Relaxed structures from a DFT study of amorphous Mo35Al65; melt-quenched

They can include metastable forms, forms that only their symmetry keeps from distorting, and reference structures, such as a clean host or a free molecule. Many lattices were held, and may come from another functional. Learned potentials proposed many of the starting structures, and made any amorphous part.

A cell of the glass (91 Al and 49 Mo atoms), relaxed in PBEsol with its volume free:
140
Lattice="12.9758 0 0 0 12.9758 0 0 0 12.9758" pbc="T T T"
Al 7.077 0.553 0.114
Al 4.788 4.209 0.054
Mo 2.656 6.235 0.088
Al 5.094 11.942 0.155
Al 10.367 9.245 0.255
Al 2.598 10.726 0.614
Mo 11.2 0.376 0.762
Mo 7.178 5.568 0.924
Mo 7.907 10.165 1.066
Mo 12.687 10.378 1.161
Mo 9.279 6.947 1.294
Al 10.141 2.723 1.456
Al 11.551 5.199 1.73
Al 3.644 8.068 1.736
Al 6.551 8.054 1.808
Mo 8.819 0.547 1.913
Al 6.67 2.552 1.901
Mo 12.872 2.598 1.948
Al 1.082 6.812 1.958
Al 2.233 4.297 2.081
Al 10.179 11.245 2.109
Al 4.631 0.584 2.164
Al 4.712 5.708 2.172
Al 11.706 8.061 2.243
Mo 4.752 10.32 2.223
Mo 2.165 1.538 2.481
Al 6.802 12.055 2.519
Al 0.134 12.588 2.581
Al 9.017 4.71 2.68
Al 1.47 9.474 2.804
Al 2.709 11.95 2.995
Al 9.264 8.93 3.199
Al 10.968 1.017 3.313
Al 4.373 2.829 3.532
Al 7.887 6.738 3.73
Mo 8.69 2.344 3.828
Mo 6.558 4.403 3.751
Mo 11.222 3.611 3.874
Al 6.863 9.801 3.856
Al 11.789 10.178 3.94
Mo 10.587 6.499 4.068
Mo 5.317 7.486 4.06
Mo 6.401 1.176 4.235
Al 0.188 5.358 4.15
Al 2.377 7.071 4.245
Al 3.593 9.507 4.404
Al 5.075 11.805 4.42
Al 8.864 12.671 4.375
Mo 1.963 3.372 4.55
Al 0.18 1.523 4.611
Al 4.146 5.078 4.844
Al 12.885 7.911 4.979
Al 1.254 11.044 5.022
Al 2.978 0.771 5.063
Al 9.097 4.519 5.345
Al 11.77 12.421 5.468
Mo 9.507 10.45 5.583
Mo 7.959 8.47 5.812
Mo 10.546 1.765 5.944
Mo 6.622 5.835 5.905
Al 6.588 3.233 6.07
Al 12.61 3.598 6.139
Mo 7.224 11.537 6.093
Mo 4.072 7.393 6.228
Al 10.622 8.234 6.215
Mo 1.848 5.343 6.348
Al 5.564 9.574 6.304
Al 8.047 1.17 6.365
Mo 3.991 2.837 6.407
Mo 11.49 5.827 6.388
Mo 2.056 8.893 6.498
Al 5.407 0.373 6.569
Al 3.425 11.319 6.639
Mo 12.405 10.192 6.657
Al 1.483 2.291 7.003
Al 0.998 12.636 7.12
Al 8.963 6.447 7.185
Mo 9.886 12.27 7.262
Mo 4.744 5.08 7.537
Al 0.206 7.432 7.499
Al 10.479 3.741 7.673
Al 6.253 7.615 7.867
Mo 3.351 0.825 7.979
Mo 12.109 1.557 7.957
Al 7.727 9.901 8.343
Al 10.403 9.866 8.367
Al 7.47 12.632 8.435
Al 5.924 2.214 8.463
Al 7.214 4.984 8.484
Al 2.558 6.752 8.482
Mo 3.965 9.122 8.523
Mo 5.279 11.165 8.543
Al 2.631 3.967 8.585
Mo 12.964 4.869 8.55
Al 9.516 1.422 8.779
Al 11.147 7.313 9.009
Al 1.032 9.5 8.988
Al 12.258 11.696 8.968
Al 2.695 11.572 9.16
Mo 9.702 5.349 9.55
Al 8.317 7.542 9.687
Al 1.174 0.556 9.778
Al 4.978 6.331 9.808
Mo 9.643 12.075 9.95
Al 8.25 3.313 10.107
Al 4.969 0.223 10.18
Mo 10.943 3.041 10.155
Al 3.311 2.112 10.381
Mo 5.525 3.814 10.426
Mo 6.014 8.649 10.361
Al 0.643 3.129 10.495
Mo 7.365 0.955 10.611
Mo 11.713 0.598 10.765
Al 1.014 6.564 10.765
Mo 9.295 9.794 10.821
Al 6.984 11.163 10.921
Al 11.862 5.256 11.017
Al 3.285 8.07 11.027
Al 4.146 10.58 10.955
Al 2.981 4.626 11.144
Al 12.205 8.929 11.067
Mo 7.143 5.547 11.292
Mo 1.259 10.988 11.267
Al 10.079 7.08 11.622
Mo 9.481 1.634 11.927
Al 11.585 11.269 11.878
Al 2.918 12.905 11.949
Al 9.473 4.436 12.323
Al 7.119 3.056 12.384
Al 7.737 8.103 12.363
Al 11.991 2.588 12.502
Al 5.19 6.85 12.492
Mo 4.78 1.614 12.583
Al 9.092 11.955 12.555
Al 1.342 8.637 12.766
Al 5.558 9.491 12.842
Mo 12.383 6.984 12.949
Al 0.567 12.944 12.947
Al 2.219 2.482 12.972
Mo 0.615 4.654 12.961

A cell of the glass (91 Al and 49 Mo atoms), relaxed in PBEsol with its volume free:
140
Lattice="12.9534 0 0 0 12.9534 0 0 0 12.9534" pbc="T T T"
Al 2.331 9.978 0.14
Al 2.366 2.117 0.228
Mo 5.301 3.085 0.543
Mo 2.785 4.934 0.82
Mo 10.952 2.799 0.859
Al 2.393 7.563 0.914
Al 8.895 1.315 1.019
Mo 8.411 6.443 1.041
Al 8.109 9.126 0.966
Mo 6.366 0.538 1.076
Mo 8.036 3.76 1.132
Al 4.715 9.031 1.117
Al 0.359 3.868 1.217
Al 12.896 6.591 1.2
Al 4.19 11.706 1.349
Al 12.91 1.19 1.393
Mo 10.72 8.751 1.414
Al 5.891 5.395 1.541
Mo 8.843 11.67 1.5
Al 0.33 9.293 1.617
Mo 1.34 11.983 1.681
Mo 10.637 5.157 1.848
Al 3.99 1.247 1.993
Al 11.544 11.335 1.96
Mo 6.393 10.605 2.547
Al 3.985 3.743 2.751
Al 3.928 6.592 2.814
Mo 2.836 9.846 2.796
Mo 10.652 0.737 2.943
Al 6.628 7.764 2.853
Mo 1.762 2.254 2.986
Al 6.467 2.572 2.968
Al 1.655 5.17 3.079
Mo 9.224 2.996 3.263
Mo 7.894 5.348 3.344
Al 9.754 7.193 3.275
Al 8.103 0.368 3.45
Al 11.97 3.147 3.539
Al 8.737 9.789 3.475
Al 5.569 0.087 3.647
Mo 12.856 0.208 3.837
Mo 12.249 6.257 3.829
Al 1.404 7.922 3.756
Al 11.368 9.226 3.856
Al 0.577 10.693 3.932
Al 2.584 12.527 3.878
Al 4.7 10.797 4.442
Mo 3.655 1.826 4.642
Al 4.243 8.381 4.627
Al 10.089 11.76 4.75
Al 5.245 3.854 5.02
Mo 10.316 4.97 5.005
Mo 5.733 6.372 5.028
Mo 0.562 4.66 5.296
Al 2.995 5.969 5.328
Al 8.266 6.951 5.425
Al 6.736 9.078 5.371
Mo 6.8 1.464 5.521
Al 1.001 1.93 5.508
Al 9.413 1.87 5.579
Al 7.775 4.061 5.592
Al 2.465 9.946 5.558
Al 7.301 11.624 5.597
Al 11.098 7.547 5.699
Al 11.545 0.538 6.015
Mo 9.361 9.532 6.012
Al 4.431 12.755 6.186
Al 0.755 7.626 6.338
Al 0.956 12.204 6.264
Al 2.82 3.651 6.401
Al 11.998 10.118 6.373
Al 11.758 3.158 6.475
Mo 4.747 10.174 6.984
Al 3.322 7.794 7.139
Al 5.13 2.573 7.202
Mo 4.874 5.375 7.258
Mo 9.156 12.694 7.256
Al 12.055 5.628 7.357
Al 9.693 6.847 7.515
Al 2.778 1.225 7.614
Al 9.716 4.188 7.635
Al 7.821 2.325 7.741
Al 5.912 7.787 7.711
Al 6.47 12.909 7.776
Mo 1.764 5.643 7.861
Mo 1.378 9.983 7.879
Al 7.423 5.427 8.03
Mo 6.999 10.304 8.088
Mo 11.823 8.179 8.196
Al 11.836 12.346 8.26
Mo 10.492 1.707 8.354
Al 9.93 10.322 8.404
Al 0.205 1.921 8.56
Mo 3.342 3.528 8.915
Mo 4.087 11.921 8.863
Al 1.538 12.29 9.009
Al 8.173 8.19 9.062
Mo 1.494 7.857 9.164
Al 3.886 9.241 9.228
Al 3.742 6.306 9.504
Al 8.33 0.724 9.641
Al 4.809 1.373 9.623
Al 5.817 3.969 9.608
Al 11.261 3.85 9.829
Al 12.413 10.29 9.791
Mo 8.468 3.674 9.942
Mo 9.635 6.055 9.961
Al 12.41 6.411 9.981
Al 1.119 4.119 10.122
Mo 6.343 6.505 10.183
Mo 2.122 1.529 10.313
Al 6.322 12.003 10.295
Mo 10.372 12.15 10.368
Al 10.676 8.59 10.535
Al 1.846 10.046 10.601
Al 8.387 10.372 10.596
Al 6.167 9.088 10.678
Al 12.756 0.077 10.799
Al 10.025 1.851 11.275
Al 3.868 3.101 11.393
Al 4.237 10.803 11.412
Al 1.783 6.221 11.561
Mo 3.683 8.091 11.574
Al 7.02 2.1 11.717
Mo 8.51 7.778 11.658
Al 12.867 2.425 11.831
Mo 7.153 4.939 11.993
Al 4.581 5.48 11.96
Mo 0.292 8.341 12.025
Mo 4.757 0.443 12.13
Mo 12.439 4.983 12.057
Al 2.108 12.514 12.101
Mo 8.35 12.625 12.056
Al 9.786 4.491 12.186
Mo 12.789 10.879 12.419
Al 10.834 6.911 12.534
Al 10.135 10.451 12.498
Al 6.179 7.403 12.73
Mo 11.031 0.074 12.928
Al 6.484 11.042 12.894

A cell of the glass (91 Al and 49 Mo atoms), relaxed in PBEsol with its volume free:
140
Lattice="12.9409 0 0 0 12.9409 0 0 0 12.9409" pbc="T T T"
Al 5.898 6.118 0.139
Mo 8.418 1.704 0.153
Al 8.63 6.648 0.315
Al 10.759 10.753 0.534
Mo 0.82 6.252 0.573
Al 3.395 6.418 0.743
Mo 12.481 8.583 0.807
Mo 2.584 10.545 0.987
Al 7.681 12.256 0.989
Mo 5.989 1.385 1.174
Mo 12.775 3.967 1.239
Al 12.779 0.866 1.412
Al 2.257 1.88 1.356
Al 4.923 3.863 1.41
Al 6.742 8.248 1.475
Mo 10.24 0.17 1.607
Al 8.341 4.148 1.586
Mo 5.692 10.805 1.639
Al 9.937 8.377 1.786
Al 0.272 11.035 2.109
Al 3.829 12.565 2.152
Mo 10.665 5.403 2.342
Mo 2.512 4.292 2.364
Al 1.534 8.488 2.427
Al 4.266 8.711 2.411
Al 10.852 2.62 2.605
Mo 5.248 6.209 2.567
Al 8.424 1.649 2.749
Al 7.968 10.217 2.863
Mo 8.488 6.603 3.132
Al 10.608 10.668 3.128
Al 4.027 1.945 3.249
Al 0.761 2.528 3.241
Al 0.254 5.969 3.176
Al 6.255 0.084 3.502
Al 6.452 2.922 3.492
Al 11.904 8.347 3.541
Mo 1.629 12.916 3.478
Al 2.906 6.493 3.631
Al 11.899 12.905 3.784
Mo 2.826 10.479 3.947
Al 6.556 7.966 4.08
Mo 9.037 4.014 4.227
Al 9.056 12.575 4.208
Al 5.512 10.505 4.304
Al 6.644 5.24 4.442
Mo 9.362 8.611 4.507
Mo 11.933 4.003 4.573
Al 4.208 4.293 4.557
Al 0.287 10.516 4.843
Mo 1.477 4.409 4.932
Al 10.669 6.323 4.899
Mo 1.161 7.942 4.968
Mo 4.087 12.665 4.974
Al 3.93 8.405 5.2
Al 0.242 1.569 5.441
Al 10.512 1.868 5.442
Al 2.751 2.065 5.534
Mo 5.337 1.889 5.702
Al 7.951 1.934 5.664
Al 10.825 11.104 5.748
Al 8.238 6.432 5.942
Al 8.14 10.507 5.859
Al 1.682 12.311 6.176
Al 12.897 5.879 6.32
Mo 11.811 8.606 6.349
Al 2.615 6.41 6.439
Al 6.375 8.6 6.503
Al 6.358 12.445 6.486
Al 5.352 6.043 6.647
Mo 9.827 4.205 6.761
Mo 1.967 9.533 6.791
Mo 9.039 12.785 6.896
Al 7.149 4.094 6.997
Al 4.423 10.667 7
Mo 12.001 0.293 7.321
Al 12.11 3.148 7.256
Al 3.951 0.637 7.538
Al 1.711 3.885 7.462
Mo 8.933 8.396 7.464
Al 4.329 3.412 7.559
Al 10.936 6.5 7.739
Mo 12.686 10.91 7.74
Mo 4.218 8.043 7.87
Mo 0.658 7.799 8.023
Mo 6.593 1.71 8.091
Mo 9.619 2.038 8.063
Mo 9.831 10.663 8.115
Al 1.383 1.309 8.315
Mo 6.886 10.363 8.282
Mo 8.632 5.959 8.615
Al 2.389 11.565 8.664
Al 3.191 5.822 8.949
Mo 5.64 4.984 9.011
Al 6.592 7.619 8.964
Al 11.236 8.679 9.081
Al 0.278 5.353 9.192
Al 7.954 12.579 9.271
Al 5.326 12.389 9.375
Al 10.542 4.065 9.487
Al 10.711 12.743 9.459
Al 7.786 3.572 9.575
Al 12.116 1.985 9.796
Al 2.538 8.382 9.825
Mo 2.43 3.461 9.923
Al 4.871 9.68 9.879
Al 0.515 9.862 9.892
Al 5.029 2.425 10.011
Al 8.611 9.605 10.17
Mo 0.504 12.493 10.268
Al 2.895 0.752 10.519
Al 10.438 6.356 10.467
Al 9.307 1.84 10.687
Mo 11.069 10.619 10.817
Al 7.198 5.824 10.853
Mo 4.549 7.142 10.971
Mo 12.775 7.534 11.05
Mo 1.983 6.15 11.213
Al 2.71 10.923 11.192
Al 4.345 4.618 11.325
Mo 6.7 0.7 11.378
Mo 6.596 11.142 11.393
Mo 12.566 4.311 11.457
Al 6.754 8.333 11.627
Al 0.807 1.951 11.827
Al 9.101 12.211 11.791
Mo 9.14 4.406 11.923
Al 10.428 8.463 12.024
Al 11.663 0.001 12.129
Al 6.592 3.367 12.194
Al 0.31 10.674 12.338
Mo 4.1 2.142 12.447
Al 2.023 8.457 12.5
Al 4.598 9.422 12.615
Al 4.577 12.39 12.587
Al 2.103 4.033 12.66
Al 10.918 2.647 12.839
Al 11.258 6.069 12.871
Mo 8.356 9.804 12.875
Mo 1.845 12.746 12.875
